Relaxed crystal structures

Tb6IrI10 (P-1), relaxed in r2SCAN+rVV10:
{"group": "P-1", "cell": {"a": 7.639, "b": 9.621, "c": 9.558, "alpha": 107.6, "beta": 97.06, "gamma": 105.19}, "sites": [["Tb", "2i", 0.0268, 0.7077, 0.912], ["Tb", "2i", 0.113, 0.0397, 0.7612], ["Tb", "2i", 0.3576, 0.13, 0.1706], ["Ir", "1a", 0, 0, 0], ["I", "2i", 0.0894, 0.3723, 0.8142], ["I", "2i", 0.2082, 0.7334, 0.6418], ["I", "2i", 0.2673, 0.0893, 0.4662], ["I", "2i", 0.3653, 0.463, 0.2782], ["I", "2i", 0.4531, 0.8127, 0.0947]]}

CsTbTeI2 (Pnma), relaxed in r2SCAN+rVV10:
{"group": "Pnma", "cell": {"a": 10.459, "b": 4.53, "c": 17.527}, "sites": [["Cs", "4c", 0.4138, 0.25, 0.8245], ["Tb", "4c", 0.1418, 0.25, 0.0555], ["Te", "4c", 0.032, 0.25, 0.8941], ["I", "4c", 0.2943, 0.25, 0.2034], ["I", "4c", 0.166, 0.25, 0.5]]}

CsTbTeCl2 (Pnma), relaxed in r2SCAN+rVV10:
{"group": "Pnma", "cell": {"a": 9.591, "b": 4.231, "c": 16.742}, "sites": [["Cs", "4c", 0.4175, 0.25, 0.824], ["Tb", "4c", 0.1639, 0.25, 0.0582], ["Te", "4c", 0.0414, 0.25, 0.8893], ["Cl", "4c", 0.2948, 0.25, 0.1959], ["Cl", "4c", 0.1652, 0.25, 0.5102]]}

CsTbTeCl2 (Pnma), relaxed in HSEsol:
{"group": "Pnma", "cell": {"a": 9.457, "b": 4.241, "c": 17.028}, "sites": [["Cs", "4c", 0.4222, 0.25, 0.8172], ["Tb", "4c", 0.1616, 0.25, 0.0589], ["Te", "4c", 0.0474, 0.25, 0.8924], ["Cl", "4c", 0.2886, 0.25, 0.1957], ["Cl", "4c", 0.1677, 0.25, 0.5175]]}

CsTbMgTe3 (Cmcm), relaxed in r2SCAN+rVV10:
{"group": "Cmcm", "cell": {"a": 4.511, "b": 16.747, "c": 11.845}, "sites": [["Cs", "4c", 0, 0.7443, 0.25], ["Tb", "4a", 0, 0, 0], ["Mg", "4c", 0, 0.4604, 0.25], ["Te", "8f", 0, 0.3764, 0.0505], ["Te", "4c", 0, 0.0603, 0.25]]}

KTbCl4 (P4/nbm), relaxed in r2SCAN+rVV10:
{"group": "P4/nbm", "origin": 2, "cell": {"a": 6.392, "c": 7.512}, "sites": [["Tb", "2a", 0.25, 0.25, 0], ["K", "2b", 0.25, 0.25, 0.5], ["Cl", "8m", 0.0643, 0.9357, 0.2051]]}

CsTbBr4 (P-1), relaxed in r2SCAN+rVV10:
{"group": "P-1", "cell": {"a": 6.805, "b": 7.211, "c": 8.692, "alpha": 90.31, "beta": 96.35, "gamma": 101.41}, "sites": [["Cs", "2i", 0.2417, 0.2836, 0.0494], ["Tb", "2i", 0.1887, 0.8007, 0.4447], ["Br", "2i", 0.0973, -0.0049, 0.7079], ["Br", "2i", 0.1221, 0.5105, 0.6842], ["Br", "2i", 0.3069, 0.7836, 0.1453], ["Br", "2i", 0.4178, 0.2088, 0.4334]]}

KTb2I7 (C2/m), relaxed in r2SCAN+rVV10:
{"group": "C2/m", "cell": {"a": 7.843, "b": 31.327, "c": 7.345, "beta": 90.16}, "sites": [["K", "4h", 0, 0.1366, 0.5], ["Tb", "4g", 0, 0.2886, 0], ["Tb", "4g", 0, 0.4341, 0], ["I", "4i", 0.3445, 0, 0.2492], ["I", "8j", 0.3669, 0.1434, 0.2438], ["I", "8j", 0.3196, 0.2788, 0.2376], ["I", "8j", 0.3154, 0.4301, 0.2164]]}

Cs3Tb2Te2BrCl4 (Pmmn), relaxed in r2SCAN+rVV10:
{"group": "Pmmn", "origin": 2, "cell": {"a": 4.252, "b": 21.661, "c": 9.454}, "sites": [["Cs", "4e", 0.25, 0.8617, 0.4208], ["Cs", "2b", 0.25, 0.75, 0.936], ["Tb", "4e", 0.25, 0.047, 0.1639], ["Te", "4e", 0.25, 0.9155, 0.0464], ["Cl", "4e", 0.25, 0.1558, 0.2905], ["Cl", "4e", 0.25, 0.9887, 0.6636], ["Br", "2a", 0.25, 0.25, 0.741]]}

CsTbTeCl2 (P4/mbm), relaxed in r2SCAN+rVV10:
{"group": "P4/mbm", "cell": {"a": 7.559, "c": 5.95}, "sites": [["Cs", "2c", 0, 0.5, 0.5], ["Tb", "2a", 0, 0, 0], ["Te", "2b", 0, 0, 0.5], ["Cl", "4g", 0.2017, 0.7017, 0]]}
